Relaxed structures from a DFT study of an O vacancy near the interface of amorphous Al2O3 on amorphous InGaZnO4

They can include metastable forms and reference structures, such as a clean host or a free molecule. Learned potentials proposed many of the starting structures, and made any amorphous part.

A periodic cell (Al104Ga40In40O315Zn40, charge +2), relaxed in HSE06:
539
Lattice="11 11 0 -11 11 0 0 0 25.6374" pbc="T T T"
Al 0.322 0.914 -0.001
O 0.28 9.971 0.142
O -3.461 9.46 0.244
O -0.018 20.992 0.163
Ga -2.676 3.733 0.283
O 5.529 7.243 0.291
O 7.516 9.46 0.292
In 2.484 3.953 0.493
In 2.616 14.845 0.474
O -5.308 7.129 0.574
Zn -4.286 11.133 0.615
Zn 6.851 11.235 0.627
Zn -7.547 11.539 0.615
Zn 3.626 11.521 0.603
Ga -2.954 14.474 0.696
Ga -5.389 16.42 0.944
In 3.526 7.581 0.986
O 1.404 7.76 1.018
In -1.603 9.11 1.038
O 1.38 18.548 1.008
O -2.018 5.307 1.085
In -0.065 6.181 1.127
In -7.379 7.447 1.118
Ga 5.692 16.261 1.066
In -1.688 20.024 1.14
O 3.78 5.434 1.199
O -4.927 14.246 1.183
O 5.817 14.228 1.179
O -2.232 16.111 1.166
O 3.827 16.308 1.294
In -0.251 17.089 1.285
O -7.734 9.746 1.5
O 3.326 9.812 1.52
Zn 1.367 20.466 1.486
O -1.952 2.667 1.638
O -7.852 13.21 1.632
O 3.126 13.159 1.639
Zn -0.082 2.975 1.734
O 0.423 11.978 1.689
Zn -0.028 13.904 1.676
O 0.408 1.044 1.808
Zn 1.443 9.719 1.766
O -1.876 13.461 1.779
O 0.909 15.511 2.105
O 0.941 4.526 2.158
O -5.315 11.276 2.284
O 5.732 11.293 2.278
O -1.334 7.54 2.49
O -2.193 10.53 2.51
Ga -5.274 13.082 2.547
O 8.8 10.532 2.552
Ga 5.754 13.1 2.566
O -1.412 18.442 2.6
O -4.715 16.664 2.754
O -4.629 5.576 2.852
Zn -2.564 5.776 2.924
O 4.304 7.739 2.996
Ga -0.642 11.323 3.047
Zn -2.697 16.769 3.02
O -6.712 7.682 3.083
Ga 10.394 11.25 3.095
O 0.413 9.746 3.445
In -6.791 9.872 3.403
In 4.263 9.903 3.415
Ga -8.185 13.011 3.415
Ga 2.835 13.009 3.432
O 0.43 20.649 3.356
Zn -2.188 2.817 3.55
O 1.075 6.745 3.645
Zn -2.175 13.788 3.677
O 1.071 17.698 3.673
O -3.897 12.994 3.785
O 7.117 13.021 3.809
Ga -0.251 7.996 3.92
O -6.427 13.691 3.865
O 4.576 13.67 3.9
Zn -5.998 15.69 3.934
Ga 1.366 15.863 3.937
Ga 1.368 4.905 3.952
Zn 5.004 15.676 3.983
Ga -0.243 18.956 3.955
O -8.114 11.347 4.121
O 2.889 11.34 4.12
Zn 2.892 7.139 4.196
In -3.626 10.884 4.156
In 7.386 10.906 4.171
O 1.545 13.994 4.245
O 1.614 3.024 4.319
O -1.707 4.522 4.256
In -4.976 7.343 4.292
In 5.965 7.364 4.308
O -1.741 15.528 4.282
Zn 2.884 18.096 4.299
O -5.016 9.4 4.356
O 6.001 9.415 4.403
O -0.893 1.417 4.493
O 3.222 5.205 4.535
O -0.883 12.415 4.51
O 3.205 16.154 4.564
O -3.103 6.905 5.008
Zn -9.422 10.153 4.969
Zn 1.596 10.162 5.023
O -3.155 17.893 5.003
O -8.047 8.822 5.114
O 2.976 8.825 5.098
O -2.276 10.066 5.541
O 8.737 10.06 5.542
Ga -5.297 13.408 5.481
Ga 5.696 13.408 5.511
O -4.806 15.206 5.459
O 6.176 15.208 5.525
Zn 0.133 2.973 5.664
O -0.368 8.123 5.713
Zn 0.142 13.96 5.68
O -0.377 19.111 5.739
O 0.874 4.938 5.859
O 0.868 15.917 5.869
In -2.745 5.009 5.952
O -4.404 11.9 5.958
O 6.578 11.891 5.964
In -2.786 16.013 5.978
O -5.965 6.843 6.106
O 5.046 6.854 6.146
In 2.801 4.054 6.352
In 2.791 15.082 6.418
In -1.226 11.528 6.513
In 9.788 11.538 6.495
In -2.335 8.224 6.581
O -6.857 13.336 6.564
O 4.129 13.351 6.595
In -2.358 19.223 6.578
Zn 0.295 6.566 6.706
O -10.169 10.727 6.692
O 0.83 10.74 6.727
Zn 0.278 17.544 6.724
In -7.13 8.32 6.923
In 3.84 8.318 6.924
O -1.256 2.606 7.027
O -1.271 13.604 7.035
Zn -8.249 11.95 7.089
Zn 2.734 11.958 7.118
O 1.5 2.555 7.172
O 1.491 13.557 7.174
O -6.836 10.407 7.289
O 4.144 10.416 7.292
Zn -5.352 5.417 7.377
O -1.591 6.313 7.361
Zn -5.384 16.445 7.44
O -1.618 17.311 7.362
O 1.73 7.72 7.619
O 1.732 18.705 7.608
In -4.62 10.827 7.676
In 6.383 10.823 7.686
O -3.56 4.443 7.78
O -3.94 8.818 7.809
O 7.06 8.819 7.834
O -3.607 15.454 7.798
Ga 0.825 9.332 7.946
Ga 0.83 20.323 7.918
O 3.987 4.504 7.985
O 4.009 15.521 8.026
O -2.559 11.431 8.174
O 8.456 11.424 8.154
In -2.923 13.566 8.502
In 8.101 13.557 8.487
Ga -6.586 13.739 8.55
Ga 4.433 13.726 8.552
O -0.862 9.069 8.666
O -4.92 12.902 8.658
O 6.098 12.889 8.651
O -0.848 20.073 8.678
In 0.272 3.038 8.82
In 0.234 14.017 8.823
Zn -2.435 5.521 9.007
O -6.798 8.34 9.017
O 4.193 8.345 9.016
Zn -2.448 16.523 9.02
O -7.659 12.188 9.102
O 3.332 12.194 9.13
Ga -7.108 10.239 9.182
Ga 3.883 10.246 9.177
O -5.065 6.127 9.27
O 5.917 6.122 9.341
O -9.015 9.796 9.345
O 1.985 9.788 9.371
O -0.027 12.087 9.543
O -0.023 1.119 9.573
O -1.558 3.789 9.619
Zn 2.283 7.616 9.591
In -4.699 8.151 9.643
O -1.585 14.792 9.628
Zn 2.274 18.623 9.575
In 6.276 8.157 9.665
O -5.299 10.394 9.79
O 5.681 10.398 9.806
O 1.702 3.933 10.01
In -1.631 10.934 10.009
In 9.393 10.912 9.981
O 1.697 14.872 9.995
O -2.651 7.055 10.235
Ga -0.999 7.915 10.165
Zn -9.311 11.543 10.151
Zn 1.663 11.517 10.176
O -2.649 18.057 10.242
Ga -0.993 18.915 10.18
O 0.514 6.954 10.421
O -6.464 14.448 10.378
O 4.557 14.434 10.362
Ga 4.717 16.297 10.351
O 0.515 17.935 10.393
Ga 4.723 5.299 10.457
Zn -4.873 12.259 10.554
Zn 6.143 12.26 10.563
O -2.916 12.498 10.618
O 8.096 12.475 10.592
O 3.237 6.453 10.802
O 3.236 17.434 10.759
Ga 2.888 3.059 11.201
Ga 2.907 13.991 11.162
O -1.233 9.382 11.335
O -1.24 20.379 11.347
In 1.246 5.364 11.609
In 1.27 16.335 11.561
In -1.806 2.836 11.688
O -8.804 12.459 11.729
O -7.584 9.37 11.838
O 2.182 12.419 11.75
In -1.864 13.865 11.758
O 5.896 8.479 11.948
O 3.369 9.345 11.919
O -5.537 5.939 12.015
Zn -3.439 6.258 11.978
Ga -6.754 7.522 11.984
Ga 4.225 7.518 12.048
O -5.088 8.495 11.963
Zn -3.449 17.282 11.968
O 5.449 5.935 12.111
O -0.023 3.672 12.155
O -0.106 14.771 12.166
O -5.701 12.222 12.267
O 5.254 12.241 12.25
O -2.835 4.506 12.422
Zn -5.971 10.336 12.405
Zn 4.975 10.348 12.387
O 2.887 4.308 12.527
O 2.888 15.242 12.472
O -2.926 15.534 12.472
O -0.848 1.144 12.835
O -0.847 12.158 12.834
Ga 0.975 1.335 13.088
Ga -1.2 8.908 13.125
Ga 0.976 12.3 13.123
Ga -1.172 19.924 13.15
O -2.698 7.743 13.219
O -2.682 18.746 13.233
Ga -8.677 9.143 13.316
Ga 2.271 9.098 13.394
Zn 4.368 15.904 13.418
O 0.603 19.276 13.394
O 0.543 8.244 13.484
O 3.276 18.363 13.518
Zn 4.37 4.92 13.561
O 3.278 7.34 13.59
O 0.547 5.579 13.665
Ga -5.02 13.026 13.728
Ga 5.924 13.069 13.713
O 0.76 16.567 13.659
Ga -4.296 8.45 13.772
Ga 6.694 8.424 13.753
O 7.776 13.175 13.837
Al -0.011 3.96 13.895
O -9.415 10.796 13.891
O -3.164 13.234 13.863
Al 0.022 15.02 13.905
O 6.189 10.167 14.045
O 1.51 10.754 13.968
O 5.897 14.87 14.033
Al -3.209 4.044 14.083
O -4.727 10.204 14.091
O -5.147 14.803 14.127
Al -3.281 15.1 14.147
O 1.036 13.652 14.345
O 1.056 2.647 14.363
O -1.491 9.904 14.617
Al 0.796 17.976 14.601
Al 0.598 6.93 14.698
O 9.589 9.891 14.674
In -1.691 12.017 14.809
In 9.279 11.99 14.792
O -1.501 3.824 14.854
O -1.493 15.029 14.868
O -3.506 5.557 15.062
O -7.825 9.259 15.095
O -5.263 7.615 15.209
O 3.075 9.218 15.18
O -3.582 16.594 15.185
Al -7.296 7.525 15.325
O 5.824 7.686 15.288
O 4.154 16.69 15.339
Al 3.571 7.494 15.411
O -5.608 12.491 15.442
O 5.247 12.454 15.38
O 4.185 5.751 15.49
Al -8.979 10.484 15.603
Al 6.079 10.922 15.617
O -0.646 18.166 15.559
O -0.822 7.205 15.689
Al 1.903 10.424 15.705
Al -4.798 10.936 15.7
Al -5.153 5.628 15.802
O 1.934 6.694 15.773
O 2.048 17.783 15.781
O 3.109 3.432 15.918
O 3.071 14.392 15.887
Al -2.194 17.412 15.946
Al 1.395 2.492 16.122
Al 5.854 5.92 16.087
Al -2.397 6.469 16.149
Al -1.194 8.955 16.1
Al 1.411 13.512 16.117
Al 2.521 16.061 16.131
Al -0.989 19.875 16.134
Al 2.499 5.049 16.23
O -3.141 11.235 16.249
O 7.71 11.252 16.172
O -8.646 12.026 16.284
O -2.661 19.15 16.259
O 0.632 20.65 16.335
O -0.477 1.799 16.379
O -2.843 8.242 16.391
O 0.459 9.624 16.441
O 2.249 11.976 16.354
O -0.447 12.881 16.357
Al -6.296 13.881 16.424
O 0.74 15.251 16.439
O 0.707 4.178 16.515
Al 4.562 13.726 16.487
Al -1.178 3.482 16.684
Al -1.099 14.575 16.666
O -5.494 9.78 16.807
O 5.723 15.065 16.795
Al -4.541 8.221 16.92
Al 6.746 8.414 16.856
O 5.569 9.759 16.852
O -5.191 15.265 16.94
O -2.877 13.734 17.119
O -2.086 5.05 17.214
O 8.039 13.755 17.162
O -2.062 16.155 17.222
O -4.349 6.377 17.331
O -6.996 7.708 17.316
O 3.854 7.653 17.358
Al -3.735 4.257 17.614
O 6.556 6.819 17.647
Al -3.589 15.213 17.632
Al 7.781 12.128 17.69
O 2.721 10.12 17.769
O -8.264 10.254 17.81
Al -3.066 12.112 17.775
Al 4.206 9.285 17.859
Al -6.805 9.35 17.897
O -6.618 13.05 17.945
O 2.646 16.219 17.896
O 2.54 5.184 17.994
O 4.27 12.897 18.013
Al -8.197 12.13 18.111
Al 1.061 20.549 18.057
O 1.454 2.341 18.187
Al 0.985 9.521 18.154
Al 2.635 11.982 18.208
O 1.542 13.488 18.151
O -0.808 19.82 18.16
Al 2.824 17.876 18.367
Al 1.03 4.217 18.492
Al 2.756 6.835 18.488
O -0.703 14.45 18.521
Al 1.175 15.288 18.476
O -0.775 3.346 18.564
O -0.83 9.063 18.571
O 9.167 11.634 18.602
O 1.454 18.938 18.61
O 1.355 7.878 18.703
O -4.352 8.498 18.715
O 7.518 9.077 18.703
O -4.497 11.55 18.662
O 6.476 11.599 18.748
Al -0.205 1.605 18.773
O -1.648 11.789 18.771
Al -0.091 12.777 18.776
O 0.134 16.696 18.848
O 0.035 5.673 18.881
O 0.872 11.152 18.917
O -10.533 10.883 19.029
Al -3.859 6.786 19.098
Al 9.221 9.948 19.109
Al -1.622 4.972 19.187
O -2.134 6.782 19.188
Al -0.416 7.366 19.201
Al -1.512 15.999 19.239
Al -0.215 18.355 19.231
O -3.582 4.689 19.312
O -3.326 15.491 19.328
Al -3.645 18.252 19.267
O -1.995 17.808 19.432
O 4.782 9.395 19.535
Al -5.851 12.527 19.498
Al 5.081 12.48 19.573
O -6.506 9.358 19.69
Al -1.529 10.271 19.679
Al -4.657 9.979 19.836
O -7.591 11.874 19.832
Al 6.404 10.087 19.862
O 3.413 11.699 19.974
O 3.502 17.737 19.991
O 3.515 6.536 20.09
O 1.652 4.101 20.3
O 6.184 6.389 20.349
O 1.877 15.248 20.283
O -5.035 6.396 20.351
O 5.965 13.834 20.448
O -3.02 10.134 20.513
O 0.453 12.874 20.546
O -5.056 13.863 20.486
O 0.186 1.654 20.635
Al -4.504 15.566 20.632
Al -6.145 7.757 20.799
O 1.958 9.593 20.846
Al 0.965 11.15 20.779
Al 6.15 15.65 20.779
O -1.33 4.701 20.93
O -9.153 9.742 20.937
O 9.603 10.18 20.855
Al -7.441 10.44 20.912
Al -10.627 10.858 20.888
O -5.4 11.395 20.905
O -0.252 7.468 20.964
Al 3.699 10.146 20.955
O 5.832 11.392 21.046
O -1.178 15.674 20.978
Al 2.965 16.434 21.032
O 0.143 18.458 20.981
Al 2.702 5.296 21.064
O 7.123 9.058 21.149
O -0.59 10.368 21.133
Al 4.821 7.139 21.164
Al 1.075 2.895 21.449
Al 1.341 14.035 21.446
O -4.828 8.806 21.485
O 4.38 15.518 21.609
Al -0.108 5.775 21.744
Al 1.216 8.165 21.672
Al 6.738 12.811 21.735
O 4.024 8.566 21.801
Al -4.452 12.672 21.85
Al 0.094 16.757 21.795
Al 1.662 19.108 21.834
O 3.991 4.489 21.867
O 1.643 6.394 21.98
O -7.434 8.309 22.01
Al 8.311 9.851 22.108
Al -3.454 9.661 22.161
O -2.799 13.354 22.245
O 8.348 13.42 22.227
O 1.865 17.254 22.157
O -3.823 4.803 22.3
O -3.786 15.852 22.263
Al -2.13 4.198 22.437
O 2.718 13.412 22.435
Al -2.108 15.192 22.414
O -8.617 13.216 22.501
O 0.362 3.999 22.622
O 1.04 11.351 22.577
O 0.587 15.041 22.64
O -7.288 10.895 22.733
O 3.897 10.921 22.708
O -10.368 10.96 22.705
Al -0.464 10.298 22.93
Al -7.133 14.149 22.936
Al 4.179 14.288 22.854
O 5.075 6.731 22.953
O -4.078 11.115 23.034
O 7.425 11.223 23.037
O -1.274 5.968 23.087
O -2.003 9.159 23.06
O 5.629 13.236 23.087
O -5.553 13.323 23.103
O -1.154 16.923 23.108
O 0.592 8.8 23.242
O -5.826 6.497 23.275
Al -8.824 11.611 23.26
Al 2.518 11.835 23.267
O -1.711 20.061 23.351
Al 4.207 8.248 23.508
Al 5.528 11.064 23.482
O 0.868 19.418 23.537
Al -6.763 7.874 23.567
Al -4.562 16.788 23.563
Al -4.369 5.759 23.684
Al -5.751 10.873 23.671
Al -1.727 7.513 23.76
Al 8.59 12.607 23.837
Al -2.267 12.855 23.872
Al -1.758 18.341 23.896
Al -0.206 20.914 23.925
O 5.531 9.311 24.042
O -1.611 14.553 24.096
O -3.498 18.126 24.103
O -1.704 3.598 24.229
O -3.409 7.177 24.203
O -0.973 11.664 24.196
Al 0.059 4.002 24.338
O -5.684 9.155 24.258
Al 0.084 15.1 24.285
O 9.951 11.687 24.435
O 2.854 8.189 24.597
O 4.093 14.461 24.613
O -7.124 14.31 24.699
Al 1.312 18.261 24.837
O 3.049 18.512 24.751
O 2.172 11.68 24.946
Al -5.365 13.727 24.938
O -4.744 15.658 24.912
Al 1.027 8.428 24.957
O -9.045 11.482 24.968
Al 5.734 13.671 25.032
O -4.339 4.603 25.074
Al 6.577 8.319 25.051
O 5.242 11.821 25.132
O -3.522 13.065 25.133
O 0.903 16.475 25.068
O 0.969 5.241 25.166
O -0.765 7.707 25.24
Al -4.458 8.222 25.175
O -5.856 11.825 25.199
O 7.477 13.013 25.183
O 0.61 2.713 25.432
O 0.696 13.817 25.384
Al 0.477 11.834 25.472
O -0.992 18.48 25.457
